Relaxed structures: amorphous In69Ga23Ge8 oxide

A learned potential made each cell by melting and quenching, and DFT then relaxed it at 0 K.

A cell of the glass, with its volume free (Ga9Ge3In27O60), relaxed in r2SCAN+rVV10:
99
Lattice="10.8214 0 0 0 10.8214 0 0 0 10.8214" pbc="T T T"
O 2.302 8.75 0.136
In 0.241 0.352 0.305
In 5.492 0.985 0.376
O 4.158 2.628 0.446
In 5.429 4.605 0.471
O 4.56 9.901 0.623
O 7.167 6.098 0.835
In 5.902 7.951 0.998
In 10.803 3.698 1.055
O 9.173 10.04 1.106
In 2.706 6.277 1.193
O 1.191 1.934 1.777
O 6.655 3.646 1.836
In 10.354 8.382 1.912
In 2.888 3.103 2.096
O 0.937 10.146 2.127
O 6.379 0.905 2.227
O 4.04 4.889 2.202
O 1.373 4.702 2.299
Ga 7.885 5.139 2.274
O 4.254 7.562 2.324
In 2.82 9.104 2.265
O 9.242 3.886 2.393
O 1.38 7.424 2.393
O 9.409 6.543 2.599
O 6.873 8.731 2.791
In 8.049 10.576 2.825
Ga 0.612 0.814 3.167
O 9.643 1.176 3.241
Ga 6.183 2.453 3.182
O 4.299 2.563 3.659
O 6.871 5.854 3.656
O 3.748 10.309 3.652
In 0.344 5.854 3.825
Ga 9.158 2.843 3.899
In 4.829 6.003 3.885
O 9.669 9.066 3.925
In 8.125 7.43 4.173
O 1.636 1.433 4.538
O 7.421 2.795 4.477
In 5.515 9.283 4.507
O 6.953 0.052 4.68
O 10.319 3.962 4.899
O 1.402 7.273 5.134
O 4.438 7.566 5.108
Ga 3.021 0.188 5.216
Ge 3.896 3.107 5.32
O 9.75 6.702 5.359
Ga 10.788 8.411 5.397
O 2.298 3.945 5.616
O 4.895 4.502 5.559
O 7.183 8.383 5.78
O 1.656 9.923 5.889
O 9.326 1.548 5.988
In 0.507 2.496 5.967
In 8.356 10.367 6.072
O 3.806 1.624 6.219
O 4.37 9.956 6.27
Ga 7.937 2.78 6.429
O 7.574 4.641 6.411
In 2.905 8.21 6.414
O 9.994 9.398 6.722
In 9.398 5.401 6.945
O 6.35 2.3 7.225
Ge 2.361 4.794 7.251
In 5.458 0.474 7.428
O 3.043 6.358 7.393
O 0.619 4.661 7.529
In 5.819 4.451 7.577
O 1.136 1.746 7.8
In 6.887 7.94 7.831
In 0.685 10.425 7.791
O 7.206 10.109 7.897
O 9.048 3.298 8.036
O 3.562 3.814 8.128
O 5.55 6.427 8.167
O 8.648 6.828 8.238
O 1.468 8.532 8.161
O 4.119 8.691 8.827
In 0.039 3.203 9.016
Ga 3.926 6.815 9.08
O 4.431 0.599 9.246
In 2.976 2.212 9.427
O 10.21 10.433 9.383
O 6.324 3.937 9.577
Ga 1.127 7.767 9.771
O 2.074 0.281 9.936
O 2.192 6.258 9.939
In 8.266 10.133 9.893
In 8.093 2.972 9.964
Ge 3.438 9.847 9.996
O 7.205 8.352 10.137
O 7.252 1.087 10.18
In 8.67 6.575 10.27
O 1.585 3.468 10.356
O 9.514 4.637 10.406
O 9.955 2.09 10.68
O 10.388 7.669 10.723
O 4.609 6.459 10.786

A cell of the glass, with its volume free (Ga9Ge3In27O60), relaxed in r2SCAN+rVV10:
99
Lattice="10.9384 0 0 0 10.9384 0 0 0 10.9384" pbc="T T T"
In 7.611 6.257 0.019
O 8.327 4.257 0.335
O 0.177 0.495 0.418
In 7.079 2.599 0.512
O 2.77 1.79 0.609
O 10.834 8.708 0.598
O 0.081 3.235 0.895
O 6.372 7.72 1.023
O 5.122 3.179 1.069
O 2.478 10.005 1.053
O 5.447 10.421 1.218
O 8.285 9.863 1.266
Ge 0.795 10.033 1.339
O 9.041 6.698 1.369
In 10.219 5.05 1.513
O 1.061 6.172 1.577
Ga 1.548 2.623 1.741
O 4.161 5.699 1.737
O 7.611 1.715 2.304
In 9.374 8.454 2.384
In 3.831 10.1 2.551
Ga 2.481 5.993 2.683
In 5.344 7.136 2.749
In 6.959 10.683 2.714
O 2.382 3.955 2.783
In 4.268 3.152 2.942
O 3.268 7.874 2.912
O 0.149 9.846 2.971
O 1.01 1.633 3.228
O 9.55 3.984 3.267
O 4.5 1.157 3.396
O 7.247 6.674 3.76
O 10.108 7.109 3.806
O 5.527 9.45 3.865
Ga 10.606 2.647 4.004
In 7.354 2.638 4.095
O 5.74 3.957 4.137
O 8.243 9.506 4.054
In 8.829 5.553 4.519
O 2.136 6.012 4.579
O 3.018 10.202 4.62
In 0.983 10.855 4.63
O 9.827 1.152 4.832
O 6.929 0.743 4.86
O 4.866 6.988 4.936
In 2.944 8.028 5.037
In 6.775 8.191 5.092
In 4.852 0.262 5.236
Ga 10.315 7.924 5.412
Ga 8.563 10.838 5.471
O 0.31 3.388 5.59
O 8.326 3.706 5.557
O 0.976 8.753 5.627
Ga 1.712 4.577 5.655
In 4.946 5.079 5.745
O 3.354 3.651 5.932
O 9.695 6.399 6.278
O 9.383 9.279 6.33
O 0.885 0.429 6.639
O 6.806 5.559 6.771
In 10.365 1.897 6.995
O 6.601 8.486 7.08
O 8.502 0.813 7.177
Ge 7.585 4.015 7.153
O 3.159 8.224 7.159
O 5.156 0.135 7.253
O 6.292 2.945 7.531
O 1.55 5.143 7.481
O 4.182 5.711 7.688
In 0.718 9.516 7.679
In 3.146 3.742 8.06
O 9.075 4.032 8.099
Ga 2.522 6.719 8.1
In 10.089 6.001 8.232
In 8.342 8.987 8.175
In 5.937 6.862 8.313
In 4.037 9.736 8.342
In 6.779 1.072 8.408
O 0.712 7.504 8.483
O 0.34 2.323 8.823
O 3.347 1.875 8.969
O 8.205 7.024 9.017
O 10.041 9.884 8.961
O 2.162 10.112 9.077
O 5.136 8.497 9.539
O 7.278 10.168 9.614
In 1.611 0.996 9.821
O 8.459 1.735 10.049
In 9.895 3.321 10.03
O 5.851 5.645 10.036
O 2.861 6.758 9.977
O 5.688 1.672 10.11
O 3.495 4.101 10.123
O 10.625 5.419 10.13
Ge 4.16 2.48 10.583
In 9.201 10.792 10.606
In 0.917 7.128 10.661
Ga 4.171 5.696 10.805
Ga 6.162 9.27 10.915

A cell of the glass, with its volume free (Ga9Ge3In27O60), relaxed in r2SCAN+rVV10:
99
Lattice="10.8329 0 0 0 10.8329 0 0 0 10.8329" pbc="T T T"
In 3.896 4.596 0.013
In 9.045 7.844 0.028
In 4.444 1.134 0.064
O 5.995 2.734 0.139
In 3.967 8.025 0.223
In 1.201 6.63 0.474
O 0.115 8.684 0.456
Ge 6.533 9.603 0.512
O 0.633 0.622 0.607
O 8.243 9.673 0.856
O 8.539 1.542 0.996
Ga 6.829 5.692 1.018
In 1.604 2.479 1.167
O 5.901 0.202 1.283
Ge 7.256 2.702 1.345
O 2.12 4.761 1.318
O 5.701 8.286 1.38
O 8.034 4.269 1.456
O 5.169 5.282 1.479
O 10.517 5.678 1.663
O 7.94 7.037 1.753
O 2.676 7.564 1.759
In 0.197 10.003 2.13
O 3.354 2.301 2.713
O 0.314 3.043 2.664
In 7.831 0.269 2.76
O 6.769 2.161 2.922
Ga 1.071 4.754 2.9
O 2.106 10.307 2.859
Ga 6.622 7.704 3.049
In 9.461 6.479 3.304
O 10.287 8.397 3.282
In 3.074 8.579 3.51
O 9.761 0.295 3.584
O 7.296 9.326 3.712
Ga 3.879 3.608 3.951
O 7.535 6.404 4.141
O 5.064 7.837 4.088
In 2.821 0.917 4.238
O 2.503 4.767 4.186
In 10.262 2.261 4.35
O 0.013 5.368 4.354
O 5.342 4.613 4.543
In 6.645 2.991 4.882
O 8.708 3.569 4.919
O 3.822 10.102 4.992
O 7.12 0.823 5.105
O 2.493 7.422 5.126
In 9.821 9.297 5.069
In 5.844 9.833 5.143
O 1.256 1.793 5.242
O 4.264 2.339 5.406
In 4.437 6.385 5.533
O 0.835 9.803 5.829
In 1.406 5.61 5.855
Ga 7.753 6.545 5.942
O 9.395 7.395 5.954
O 9.726 1.641 6.551
Ga 2.12 8.681 6.602
O 8.569 9.984 6.56
Ge 8.085 0.879 6.677
O 6.116 6.85 6.715
O 7.204 2.553 6.936
O 3.271 5.231 6.946
In 0.905 0.764 7.068
In 9.113 3.666 7.07
O 6.053 9.785 7.148
In 3.898 3.028 7.382
O 1.185 7.164 7.405
O 3.742 8.028 7.436
O 0.117 4.633 7.467
O 8.218 5.503 7.452
O 1.985 2.46 7.93
In 10.008 6.816 7.915
O 2.338 10.199 7.903
Ga 7.566 9.542 8.233
In 4.375 9.972 8.333
O 7.874 0.591 8.547
Ga 2.91 6.63 8.455
O 5.309 4.03 8.601
In 6.28 5.905 8.573
O 4.828 1.251 8.713
O 10.757 0.114 8.835
Ga 1.184 3.829 8.836
O 8.696 8.252 8.838
In 6.639 2.39 8.962
O 8.656 3.145 9.298
O 2.244 5.168 9.504
O 4.544 6.475 9.7
O 6.17 9.293 9.664
O 2.209 7.837 9.839
O 10.331 6.306 9.933
In 1.388 9.881 9.918
In 9.776 1.376 10.096
O 7.581 5.952 10.196
O 0.228 3.198 10.332
O 3.555 10.088 10.46
O 3.142 2.646 10.643
In 9.474 4.586 10.744

A cell of the glass, with its volume free (Ga9Ge3In27O60), relaxed in r2SCAN+rVV10:
99
Lattice="10.8547 0 0 0 10.8547 0 0 0 10.8547" pbc="T T T"
Ga 1.342 3.561 0.049
O 8.889 9.842 0.005
In 7.05 0.026 0.31
O 0.015 7.829 0.323
O 10.579 4.475 0.546
O 0.652 10.675 0.642
O 5.806 9.148 0.828
In 4.525 2.732 0.882
Ga 7.149 7.923 1.237
O 2.078 4.971 1.319
In 3.85 6.07 1.338
O 6.887 6.073 1.489
O 1.149 2.293 1.621
O 8.204 3.478 1.62
In 0.27 6.182 1.667
In 10.028 9.291 1.841
In 4.175 9.793 1.982
O 4.022 1.123 2.128
O 4.963 4.394 2.074
O 7.499 0.582 2.239
Ge 1.151 0.609 2.323
O 3.359 7.776 2.284
Ge 7.887 5.01 2.487
O 8.177 8.606 2.555
O 2.185 10.055 2.751
O 10.324 0.311 2.9
O 9.408 5.738 2.937
In 8.851 1.948 2.993
O 0.229 7.832 3.006
In 1.354 3.435 3.341
O 5.422 9.656 3.705
Ge 5.237 4.105 3.849
Ga 3.773 1.613 3.894
O 7.026 4.533 3.917
In 1.977 8.252 3.888
In 7.441 10.173 3.925
O 1.801 1.404 3.997
O 3.378 3.523 3.952
O 10.154 3.195 4.148
O 1.279 5.371 4.137
O 5.545 2.388 4.232
O 8 1.275 4.805
In 10.225 5.227 4.911
O 4.827 5.285 5.096
O 8.957 9.255 5.166
O 4.008 0.541 5.446
O 3.301 7.732 5.368
In 2.761 5.213 5.718
In 4.824 9.276 5.664
O 6.278 7.701 5.883
O 8.788 6.152 5.951
Ga 8.116 7.828 5.984
In 2.072 0.566 6.111
In 6.018 1.693 6.115
O 1.328 9.383 6.08
In 9.209 2.169 6.182
O 6.475 10.503 6.266
O 0.121 1.149 6.507
Ga 5.551 6.164 6.605
O 1.281 6.449 6.697
O 2.562 3.388 6.783
In 10.23 9.949 6.777
O 10.241 3.912 6.88
O 7.472 2.973 7.14
Ga 2.409 8.054 7.084
O 3.958 5.815 7.493
O 8.492 8.611 7.677
O 3.978 9.041 7.654
O 8.83 0.491 7.846
In 8.653 5.016 7.751
Ga 7.41 10.143 7.8
In 0.929 2.76 7.919
O 6.729 5.795 7.943
O 4.979 2.131 7.95
O 2.12 0.904 8.198
Ga 0.953 6.123 8.512
In 3.735 3.994 8.557
O 10.014 6.28 8.782
O 10.83 9.637 8.846
O 1.994 7.628 8.934
In 6.736 2.598 9.152
O 1.661 4.544 9.172
O 6.246 10.143 9.179
In 3.851 0.811 9.284
In 9.381 8.093 9.583
In 4.852 8.617 9.589
O 8.073 4.274 9.674
In 10.019 0.498 9.818
O 10.796 2.464 9.788
O 5.297 4.02 10.041
In 6.505 5.725 10.067
O 2.969 2.651 10.316
O 7.527 7.523 10.304
In 1.505 9.153 10.268
O 8.31 1.707 10.388
O 4.668 6.743 10.418
O 3.44 9.934 10.534
O 5.535 1.365 10.557
Ga 9.228 3.373 10.803

A cell of the glass, with its volume free (Ga9Ge3In27O60), relaxed in r2SCAN+rVV10:
99
Lattice="10.8255 0 0 0 10.8255 0 0 0 10.8255" pbc="T T T"
O 1.385 0.783 0.101
O 6.181 1.125 0.141
O 9.504 2.224 0.141
In 5.237 6.398 0.109
Ge 9.008 6.176 0.266
Ge 8.1 8.777 0.518
Ga 2.009 2.492 0.58
O 3.803 2.639 0.579
O 8.785 10.382 0.792
O 10.696 5.437 0.964
O 6.374 8.645 1.083
O 3.983 10.368 1.249
In 10.373 0.714 1.323
Ge 1.493 6.144 1.308
In 2.206 9.246 1.39
O 8.285 4.877 1.513
O 8.626 7.395 1.732
O 0.921 7.718 1.783
In 4.884 1.384 1.928
O 5.249 5.632 1.948
O 3.806 7.941 1.909
In 9.859 3.554 1.995
O 0.919 2.545 2.058
Ga 5.193 9.184 2.477
O 2.384 5.342 2.617
O 0.82 10.463 2.613
In 6.589 4.447 2.805
O 9.345 1.727 2.969
O 6.045 10.746 2.976
O 6.114 2.531 3.248
In 9.173 6.28 3.422
O 3.432 1.681 3.453
In 4.122 6.592 3.489
O 10.527 4.702 3.691
In 1.448 1.349 3.766
In 7.651 0.946 3.904
O 5.351 8.244 4.069
In 10.6 9.432 4.154
O 8.572 9.855 4.183
O 8.067 4.345 4.28
In 1.713 4.659 4.486
O 5.428 5.294 4.665
O 1.783 8.81 4.679
O 10.367 7.465 4.789
In 4.766 2.334 4.981
In 7.082 8.705 5.025
O 0.941 2.809 5.119
O 7.939 6.804 5.115
O 2.879 6.335 5.226
O 0.349 0.204 5.486
In 9.817 3.615 5.55
O 6.3 0.986 5.618
O 3.309 3.709 5.696
Ga 7.04 5.15 5.716
Ga 1.311 7.271 5.721
O 8.841 1.751 6.006
O 3.503 0.949 6.188
O 0.397 5.606 6.247
In 2.169 10.051 6.282
Ga 9.529 6.532 6.406
O 6.159 3.555 6.536
In 4.346 5.278 6.605
O 8.64 4.887 6.843
O 6.599 9.251 6.911
Ga 10.306 0.939 7.046
Ga 7.237 2.073 6.981
In 2.158 2.434 7.015
In 5.094 10.653 7.139
O 3.736 9.059 7.181
O 6.224 6.087 7.364
O 1.1 8.253 7.382
O 0.061 2.731 7.5
O 8.993 7.759 7.632
O 1.396 0.491 7.868
O 3.018 5.888 8.092
O 6.273 1.131 8.309
In 6.953 7.863 8.376
O 3.42 3.204 8.489
O 9.589 10.815 8.488
O 8.16 2.747 8.637
In 2.932 7.862 8.677
In 10.384 8.85 8.743
In 7.309 4.743 8.757
O 3.989 0.261 9.231
In 10.182 3.355 9.338
Ga 2.731 4.664 9.445
Ga 2.177 0.03 9.463
In 4.989 2.355 9.628
O 9.255 5.168 9.609
O 4.862 7.971 9.589
O 7.343 9.499 9.724
In 8.017 0.856 9.84
O 5.529 4.443 9.834
O 1.723 9.087 9.961
O 1.306 3.666 10.133
O 7.285 6.597 10.218
O 9.511 7.926 10.418
In 5.325 9.943 10.441
O 2.672 6.065 10.744

A cell of the glass, with its volume free (Ga9Ge4In27O62), relaxed in r2SCAN+rVV10:
102
Lattice="10.8115 0 0 0 10.8115 0 0 0 10.8115" pbc="T T T"
O 2.073 1.053 0.172
O 7.547 5.735 0.159
O 9.773 7.26 0.342
Ga 9.016 10.223 0.378
In 3.014 10.065 0.495
In 6.723 7.631 0.582
O 4.954 4.793 0.727
In 5.863 1.401 0.751
O 9.727 1.059 0.888
O 7.277 9.576 0.86
O 4.693 7.616 1.119
O 7.477 2.738 1.309
O 1.373 8.927 1.324
In 2.406 2.715 1.471
In 3.32 5.871 1.671
In 6.831 4.732 1.918
O 4.229 1.841 1.983
O 0.478 2.915 2.23
O 9.517 9.667 2.19
In 9.761 7.208 2.422
O 0.621 5.782 2.486
O 3.672 9.784 2.507
O 7.621 7.587 2.6
O 6.79 0.554 2.658
In 10.534 0.788 2.731
O 8.927 5.097 2.767
Ga 7.719 9.627 2.755
O 2.972 4.244 2.86
Ga 4.479 8.151 2.894
Ge 10.522 4.305 3.039
O 2.821 7.317 3.194
Ga 1.751 9.09 3.195
Ge 7.45 2.082 3.31
O 5.505 5.831 3.304
O 1.646 0.295 3.43
O 9.221 2.439 3.546
O 6.291 3.372 3.46
In 3.831 0.735 3.642
O 0.159 8.147 3.871
In 4.516 4.075 4.303
In 1.483 6.374 4.49
In 6.818 6.97 4.539
O 5.302 8.421 4.453
O 7.793 9.363 4.581
O 10.098 0.137 4.766
O 0.302 4.542 4.764
O 3.301 2.34 5.046
O 7.418 1.634 5.083
O 2.289 9.18 5.129
O 4.787 0.198 5.357
Ga 9.373 1.83 5.404
In 9.697 8.856 5.511
O 3.111 5.243 5.642
In 1.299 0.199 5.711
O 8.568 6.987 5.681
In 6.874 10.634 5.962
In 1.813 3.588 6.134
In 4.115 9.035 6.1
O 0.381 2.072 6.181
O 0.496 6.953 6.238
O 8.902 3.699 6.285
O 5.34 3.8 6.379
O 5.979 6.485 6.464
In 9.794 5.572 6.619
Ga 4.163 1.609 6.703
Ga 4.516 5.476 6.942
O 0.252 9.712 7.054
O 8.802 1.319 7.154
O 2.821 0.282 7.306
In 7.071 2.933 7.258
O 5.796 9.307 7.258
O 8.36 9.36 7.27
O 3.463 7.445 7.431
O 5.874 1.205 7.515
In 1.474 8.141 7.644
O 3.068 2.863 7.743
In 7.232 7.615 7.667
Ga 9.963 2.868 7.783
O 0.459 4.339 7.755
In 9.65 10.664 8.364
O 8.711 6.29 8.471
O 8.406 3.421 8.847
O 4.442 5.345 8.824
In 2.06 1.5 8.976
O 10.771 1.722 9.038
In 6.179 10.402 9.008
O 0.508 6.976 9.094
In 3.975 7.421 9.546
O 6.043 8.007 9.451
In 1.246 5.07 9.601
O 2.396 8.928 9.598
O 7.973 0.409 9.762
O 5.445 2.635 9.826
Ge 4.46 4.025 10.023
O 10.276 9.565 9.997
Ge 9.128 5.915 10.15
O 2.688 3.644 10.345
O 10.189 4.537 10.534
Ga 0.667 8.206 10.541
O 4.858 10.701 10.525
In 9.025 2.565 10.59
O 2.483 6.389 10.694
